Relaxed structures from a DFT study of an adatom of Cu on free-standing monolayer 2H-WSe2

They can include metastable forms and reference structures, such as a clean host or a free molecule. Learned potentials proposed many of the starting structures, and made any amorphous part.

A slab (CuSe72W36, charge -1), relaxed in HSE06:
109
Lattice="19.7233 0 0 -9.8616 17.0809 0 0 0 19" pbc="T T F"
Se -0.021 1.885 6.918
Se 3.282 1.9 6.897
Se 6.574 1.895 6.894
Se 9.862 1.895 6.894
Se 13.154 1.899 6.897
Se 16.458 1.885 6.918
Se -1.644 4.721 6.924
Se 1.643 4.739 6.897
Se 4.93 4.744 6.893
Se 8.218 4.744 6.89
Se 11.506 4.744 6.893
Se 14.793 4.739 6.897
Se -3.284 7.581 6.905
Se -0.004 7.581 6.905
Se 3.284 7.592 6.894
Se 6.574 7.592 6.89
Se 9.862 7.592 6.89
Se 13.152 7.592 6.894
Se -4.93 10.439 6.899
Se -1.644 10.437 6.902
Se 1.643 10.439 6.9
Se 4.929 10.44 6.894
Se 8.218 10.439 6.893
Se 11.507 10.44 6.894
Se -6.582 13.293 6.905
Se -3.288 13.286 6.901
Se 0.001 13.286 6.901
Se 3.294 13.293 6.905
Se 6.579 13.288 6.897
Se 9.857 13.288 6.897
Se -8.238 16.143 6.924
Se -4.942 16.134 6.905
Se -1.644 16.13 6.9
Se 1.654 16.134 6.905
Se 4.951 16.143 6.924
Se 8.218 16.157 6.918
W 1.638 2.844 8.548
W 14.798 2.844 8.548
W 8.218 14.24 8.548
W 3.283 0.011 8.569
W 6.573 0 8.559
W 9.863 0 8.559
W 13.153 0.011 8.569
W 16.454 0.01 8.61
W 19.705 0.01 8.61
W 4.934 2.847 8.554
W 8.218 2.847 8.554
W 11.502 2.847 8.554
W 18.08 2.826 8.61
W 0.007 5.684 8.569
W 3.289 5.696 8.554
W 6.576 5.694 8.551
W 9.86 5.694 8.551
W 13.147 5.696 8.554
W 16.429 5.684 8.569
W -4.931 8.539 8.559
W -1.644 8.54 8.564
W 1.643 8.539 8.559
W 4.931 8.54 8.554
W 8.218 8.538 8.551
W 11.505 8.54 8.554
W -6.575 11.388 8.559
W -3.287 11.387 8.562
W 0 11.387 8.562
W 3.288 11.388 8.559
W 6.573 11.384 8.554
W 9.863 11.384 8.554
W -4.931 14.234 8.564
W -1.644 14.233 8.562
W 1.644 14.234 8.564
W 4.943 14.232 8.569
W 11.493 14.232 8.569
Se 3.286 1.911 10.224
Se 6.575 1.9 10.218
Se 9.861 1.9 10.218
Se 13.15 1.91 10.224
Se 1.654 4.737 10.224
Se 4.934 4.746 10.212
Se 8.218 4.747 10.214
Se 11.502 4.746 10.212
Se 14.782 4.737 10.224
Se -1.644 4.753 10.244
Se -3.29 7.588 10.222
Se 0.003 7.588 10.222
Se 3.289 7.59 10.218
Se 6.576 7.59 10.214
Se 9.86 7.59 10.214
Se 13.147 7.59 10.218
Se -4.933 10.437 10.22
Se -1.644 10.439 10.225
Se 1.645 10.437 10.22
Se 4.933 10.437 10.218
Se 8.218 10.435 10.212
Se 11.504 10.437 10.218
Se -6.579 13.284 10.222
Se -3.287 13.284 10.225
Se -0.001 13.284 10.225
Se 3.292 13.284 10.222
Se 6.586 13.279 10.224
Se 9.85 13.28 10.224
Se -8.21 16.127 10.244
Se -4.933 16.136 10.222
Se -1.644 16.134 10.22
Se 1.645 16.136 10.222
Se 4.923 16.127 10.244
Se -0.016 1.888 10.301
Se 16.452 1.888 10.301
Se 8.218 16.15 10.302
Cu 18.08 0.947 12.11

A slab (CuSe72W36, charge +1), relaxed in rev-vdW-DF2:
109
Lattice="19.8263 0 0 -9.9132 17.1701 0 0 0 19" pbc="T T F"
Se 3.304 1.908 7.245
Se 6.606 1.911 7.223
Se 9.913 1.91 7.212
Se 13.22 1.911 7.223
Se 16.522 1.907 7.245
Se -1.654 4.76 7.238
Se 1.654 4.76 7.238
Se 4.958 4.766 7.223
Se 8.261 4.77 7.211
Se 11.565 4.77 7.211
Se 14.869 4.765 7.223
Se -3.305 7.629 7.214
Se 0 7.623 7.221
Se 3.305 7.629 7.214
Se 6.611 7.63 7.212
Se 9.913 7.631 7.211
Se 13.216 7.63 7.212
Se -4.959 10.493 7.214
Se -1.653 10.492 7.212
Se 1.653 10.492 7.212
Se 4.959 10.493 7.214
Se 8.265 10.494 7.223
Se 11.561 10.494 7.223
Se -6.618 13.358 7.238
Se -3.312 13.359 7.221
Se 0 13.356 7.212
Se 3.312 13.359 7.221
Se 6.618 13.358 7.238
Se 9.913 13.355 7.245
Se -4.964 16.222 7.238
Se -1.654 16.218 7.214
Se 1.653 16.218 7.214
Se 4.963 16.222 7.238
Se 0 1.892 7.303
Se -8.275 16.224 7.303
Se 8.275 16.224 7.303
W 3.328 0.019 8.943
W 6.618 0.003 8.905
W 9.913 0.002 8.894
W 13.208 0.003 8.905
W 16.498 0.019 8.943
W 1.68 2.873 8.943
W 4.963 2.865 8.917
W 8.264 2.865 8.897
W 11.562 2.865 8.897
W 14.863 2.865 8.917
W 18.146 2.873 8.943
W 0 5.723 8.915
W 3.312 5.73 8.905
W 6.613 5.725 8.897
W 9.913 5.723 8.893
W 13.213 5.724 8.897
W 16.514 5.73 8.905
W -1.654 8.585 8.896
W 1.654 8.585 8.896
W 4.959 8.584 8.894
W 8.262 8.581 8.897
W 11.564 8.581 8.897
W 14.868 8.584 8.894
W -3.305 11.445 8.896
W 0 11.447 8.893
W 3.305 11.445 8.896
W 6.607 11.437 8.905
W 9.913 11.44 8.917
W 13.219 11.437 8.905
W -4.957 14.309 8.915
W -1.651 14.31 8.896
W 1.651 14.31 8.896
W 4.957 14.309 8.915
W 8.265 14.279 8.943
W 11.561 14.279 8.943
W 0 0 8.994
Se 3.332 1.924 10.623
Se 6.626 1.912 10.588
Se 9.913 1.909 10.578
Se 13.2 1.912 10.588
Se 16.494 1.924 10.622
Se 0 2.035 10.65
Se -1.67 4.804 10.602
Se 1.67 4.804 10.602
Se 4.969 4.782 10.588
Se 8.265 4.772 10.579
Se 11.561 4.772 10.579
Se 14.858 4.782 10.588
Se -3.309 7.641 10.581
Se 0 7.642 10.583
Se 3.309 7.641 10.581
Se 6.61 7.631 10.578
Se 9.913 7.626 10.579
Se 13.217 7.63 10.578
Se -4.95 10.484 10.581
Se -1.65 10.494 10.576
Se 1.651 10.494 10.577
Se 4.95 10.484 10.581
Se 8.256 10.476 10.588
Se 11.571 10.476 10.588
Se -6.587 13.322 10.602
Se -3.295 13.349 10.583
Se 3.295 13.349 10.583
Se 6.587 13.322 10.602
Se 9.913 13.323 10.622
Se 0 13.352 10.576
Se -8.15 16.152 10.65
Se -4.918 16.214 10.602
Se -1.642 16.215 10.581
Se 1.641 16.215 10.581
Se 4.918 16.214 10.602
Se 8.15 16.152 10.649
Cu 9.91 17.168 11.789

A slab (CuSe72W36, net moment 1 μB), relaxed in r2SCAN+rVV10:
109
Lattice="19.7951 0 0 -9.8975 17.143 0 0 0 19" pbc="T T F"
Se 0 1.885 7.211
Se 3.297 1.904 7.176
Se 6.596 1.906 7.16
Se 9.897 1.905 7.154
Se 13.199 1.906 7.16
Se 16.498 1.904 7.176
Se -1.65 4.751 7.172
Se 1.65 4.751 7.172
Se 4.949 4.759 7.16
Se 8.248 4.762 7.154
Se 11.547 4.762 7.153
Se 14.846 4.76 7.16
Se -3.299 7.617 7.157
Se 0 7.613 7.161
Se 3.299 7.617 7.157
Se 6.599 7.619 7.154
Se 9.898 7.619 7.154
Se 13.196 7.619 7.154
Se -4.95 10.477 7.157
Se -1.65 10.476 7.156
Se 1.65 10.476 7.156
Se 4.95 10.477 7.157
Se 8.25 10.478 7.16
Se 11.545 10.478 7.16
Se -6.608 13.338 7.172
Se -3.305 13.337 7.161
Se 0 13.334 7.156
Se 3.305 13.337 7.16
Se 6.608 13.338 7.172
Se 9.898 13.336 7.176
Se -8.265 16.2 7.211
Se -4.958 16.196 7.172
Se -1.651 16.191 7.156
Se 1.651 16.191 7.156
Se 4.957 16.196 7.172
Se 8.265 16.2 7.211
W 3.307 0.013 8.849
W 6.604 0.002 8.826
W 9.897 0.001 8.82
W 13.191 0.002 8.826
W 16.488 0.013 8.849
W 1.664 2.858 8.849
W 4.954 2.86 8.832
W 8.25 2.859 8.821
W 11.545 2.859 8.82
W 14.841 2.86 8.831
W 18.131 2.858 8.849
W 0 5.713 8.834
W 3.304 5.718 8.827
W 6.6 5.715 8.821
W 9.897 5.714 8.818
W 13.194 5.715 8.821
W 16.491 5.718 8.827
W -4.949 8.571 8.82
W -1.65 8.571 8.822
W 1.65 8.571 8.822
W 4.949 8.571 8.82
W 8.248 8.569 8.821
W 11.547 8.569 8.821
W -3.299 11.428 8.822
W 0 11.429 8.82
W 3.299 11.428 8.822
W 6.598 11.423 8.827
W 9.897 11.423 8.832
W 13.197 11.423 8.827
W -4.95 14.287 8.833
W -1.649 14.286 8.822
W 1.649 14.286 8.822
W 4.95 14.287 8.833
W 8.255 14.273 8.849
W 11.54 14.273 8.849
W 0 0 8.896
Se 3.318 1.916 10.518
Se 6.608 1.908 10.492
Se 9.897 1.906 10.486
Se 13.187 1.908 10.491
Se 16.477 1.916 10.518
Se -1.659 4.778 10.5
Se 1.659 4.778 10.5
Se 4.956 4.768 10.492
Se 8.25 4.763 10.485
Se 11.545 4.763 10.485
Se 14.839 4.768 10.492
Se -3.301 7.624 10.488
Se 0 7.624 10.49
Se 3.301 7.624 10.488
Se 6.599 7.619 10.486
Se 9.898 7.616 10.485
Se 13.196 7.619 10.486
Se -4.946 10.472 10.488
Se -1.649 10.477 10.486
Se 1.649 10.477 10.486
Se 4.946 10.472 10.488
Se 8.246 10.467 10.492
Se 11.549 10.467 10.492
Se -6.589 13.317 10.501
Se -3.295 13.331 10.49
Se 0 13.333 10.486
Se 3.295 13.331 10.49
Se 6.589 13.317 10.5
Se 9.898 13.312 10.518
Se -4.93 16.191 10.5
Se -1.645 16.19 10.488
Se 1.644 16.19 10.488
Se 4.93 16.19 10.5
Se 0 1.979 10.56
Se -8.183 16.153 10.56
Se 8.183 16.154 10.56
Cu 0 0 11.847

A slab (CuSe72W36, net moment 1 μB), relaxed in rev-vdW-DF2:
109
Lattice="19.8263 0 0 -9.9132 17.1701 0 0 0 19" pbc="T T F"
Se 0 1.891 7.126
Se 3.302 1.906 7.097
Se 6.607 1.908 7.083
Se 9.913 1.908 7.078
Se 13.219 1.909 7.083
Se 16.524 1.907 7.097
Se -1.653 4.76 7.095
Se 1.652 4.76 7.095
Se 4.956 4.767 7.083
Se 8.261 4.769 7.077
Se 11.565 4.769 7.078
Se 14.87 4.767 7.083
Se -3.304 7.629 7.081
Se 0 7.625 7.085
Se 3.304 7.629 7.081
Se 6.609 7.631 7.078
Se 9.913 7.631 7.077
Se 13.217 7.631 7.079
Se -4.958 10.494 7.081
Se -1.653 10.492 7.08
Se 1.652 10.492 7.08
Se 4.958 10.494 7.081
Se 8.262 10.494 7.083
Se 11.564 10.494 7.083
Se -6.618 13.359 7.095
Se -3.31 13.358 7.085
Se 0 13.355 7.08
Se 3.309 13.358 7.085
Se 6.617 13.359 7.094
Se 9.913 13.357 7.097
Se -8.276 16.224 7.126
Se -4.965 16.221 7.095
Se -1.654 16.217 7.081
Se 1.653 16.217 7.081
Se 4.964 16.221 7.095
Se 8.275 16.225 7.126
W -0.001 0 8.825
W 3.309 0.01 8.786
W 6.613 0.002 8.766
W 9.913 0 8.761
W 13.213 0.002 8.766
W 16.516 0.01 8.786
W 1.663 2.861 8.786
W 4.962 2.865 8.769
W 8.262 2.863 8.76
W 11.564 2.863 8.761
W 14.864 2.865 8.769
W 18.162 2.861 8.786
W 0 5.721 8.772
W 3.308 5.726 8.766
W 6.61 5.724 8.76
W 9.913 5.723 8.758
W 13.215 5.724 8.761
W 16.517 5.726 8.766
W -4.957 8.585 8.761
W -1.653 8.585 8.762
W 1.652 8.585 8.762
W 4.957 8.585 8.76
W 8.261 8.583 8.76
W 11.565 8.583 8.761
W -3.305 11.446 8.762
W 0 11.447 8.761
W 3.305 11.446 8.762
W 6.609 11.441 8.766
W 9.913 11.44 8.769
W 13.217 11.442 8.767
W -4.959 14.309 8.773
W -1.652 14.309 8.762
W 1.652 14.309 8.762
W 4.958 14.309 8.772
W 8.267 14.299 8.785
W 11.559 14.299 8.786
Se 6.616 1.911 10.447
Se 9.913 1.909 10.442
Se 13.209 1.911 10.447
Se 4.963 4.775 10.447
Se 8.263 4.771 10.441
Se 11.563 4.771 10.441
Se 14.863 4.774 10.447
Se -3.306 7.635 10.445
Se 0 7.635 10.446
Se 3.306 7.635 10.444
Se 6.609 7.631 10.442
Se 9.913 7.628 10.441
Se 13.216 7.63 10.442
Se -4.954 10.489 10.445
Se -1.652 10.493 10.443
Se 1.651 10.493 10.443
Se 4.954 10.489 10.444
Se 8.26 10.484 10.447
Se 11.566 10.484 10.447
Se -3.301 13.353 10.446
Se 0 13.354 10.443
Se 3.301 13.352 10.446
Se -1.648 16.216 10.445
Se 1.647 16.216 10.444
Se 3.321 1.917 10.469
Se 16.505 1.917 10.469
Se 0 1.965 10.506
Se -1.661 4.783 10.456
Se 1.66 4.783 10.455
Se -6.601 13.341 10.456
Se 6.601 13.34 10.455
Se 9.913 13.335 10.469
Se -8.212 16.187 10.506
Se -4.941 16.216 10.456
Se 4.94 16.216 10.455
Se 8.211 16.187 10.506
Cu 9.91 17.168 11.923

A slab (CuSe72W36, charge -1), relaxed in rev-vdW-DF2:
109
Lattice="19.8263 0 0 -9.9132 17.1701 0 0 0 19" pbc="T T F"
Se -0.02 1.896 6.932
Se 3.301 1.907 6.908
Se 6.609 1.904 6.905
Se 9.913 1.904 6.905
Se 13.221 1.907 6.908
Se 16.542 1.896 6.933
Se -1.652 4.745 6.937
Se 1.65 4.767 6.908
Se 4.955 4.769 6.904
Se 8.261 4.768 6.901
Se 11.567 4.768 6.904
Se 14.872 4.767 6.908
Se -3.3 7.621 6.918
Se -0.004 7.621 6.918
Se 3.301 7.633 6.905
Se 6.608 7.632 6.901
Se 9.914 7.632 6.901
Se 13.221 7.633 6.905
Se -4.955 10.494 6.912
Se -1.652 10.492 6.914
Se 1.651 10.494 6.912
Se 4.953 10.495 6.905
Se 8.261 10.495 6.904
Se 11.569 10.495 6.905
Se -6.615 13.363 6.918
Se -3.305 13.355 6.914
Se 0.001 13.355 6.914
Se 3.311 13.363 6.918
Se 6.61 13.358 6.908
Se 9.912 13.358 6.908
Se -8.282 16.228 6.937
Se -4.967 16.217 6.918
Se -1.652 16.214 6.912
Se 1.663 16.217 6.918
Se 4.978 16.228 6.937
Se 8.261 16.239 6.932
W 3.3 0.01 8.601
W 6.608 0 8.591
W 9.914 0 8.591
W 13.222 0.01 8.601
W 16.54 0.01 8.644
W 19.809 0.01 8.644
W 18.175 2.841 8.644
W 1.65 2.86 8.577
W 4.96 2.861 8.585
W 8.261 2.862 8.584
W 11.562 2.861 8.585
W 14.871 2.86 8.577
W 0.007 5.714 8.601
W 3.305 5.726 8.585
W 6.61 5.724 8.581
W 9.912 5.724 8.581
W 13.217 5.726 8.585
W 16.516 5.714 8.601
W -4.956 8.584 8.591
W -1.652 8.586 8.597
W 1.652 8.584 8.591
W 4.957 8.585 8.584
W 8.261 8.583 8.581
W 11.565 8.585 8.584
W -6.609 11.448 8.591
W -3.304 11.447 8.595
W -0.001 11.447 8.595
W 3.305 11.448 8.591
W 6.607 11.444 8.585
W 9.915 11.444 8.585
W -4.956 14.308 8.597
W -1.652 14.307 8.595
W 1.652 14.308 8.597
W 4.968 14.307 8.601
W 8.261 14.311 8.577
W 11.554 14.307 8.601
Se 3.304 1.92 10.275
Se 6.609 1.91 10.269
Se 9.913 1.91 10.269
Se 13.218 1.92 10.275
Se -1.652 4.777 10.298
Se 1.663 4.763 10.275
Se 4.96 4.771 10.262
Se 8.261 4.772 10.264
Se 11.563 4.771 10.262
Se 14.86 4.762 10.274
Se -3.307 7.628 10.274
Se 0.003 7.628 10.274
Se 3.307 7.63 10.269
Se 6.611 7.63 10.264
Se 9.911 7.63 10.264
Se 13.215 7.63 10.269
Se -4.958 10.492 10.272
Se -1.652 10.494 10.278
Se 1.654 10.492 10.272
Se 4.959 10.491 10.269
Se 8.261 10.49 10.262
Se 11.564 10.491 10.269
Se 6.62 13.349 10.275
Se 9.902 13.349 10.275
Se -6.613 13.354 10.274
Se -3.303 13.354 10.278
Se -0.001 13.354 10.278
Se 3.308 13.354 10.274
Se -8.254 16.212 10.298
Se -4.958 16.22 10.274
Se -1.652 16.218 10.272
Se 1.654 16.22 10.274
Se 4.95 16.212 10.298
Se -0.008 1.903 10.353
Se 16.53 1.903 10.353
Se 8.261 16.226 10.353
Cu 18.175 0.953 12.099
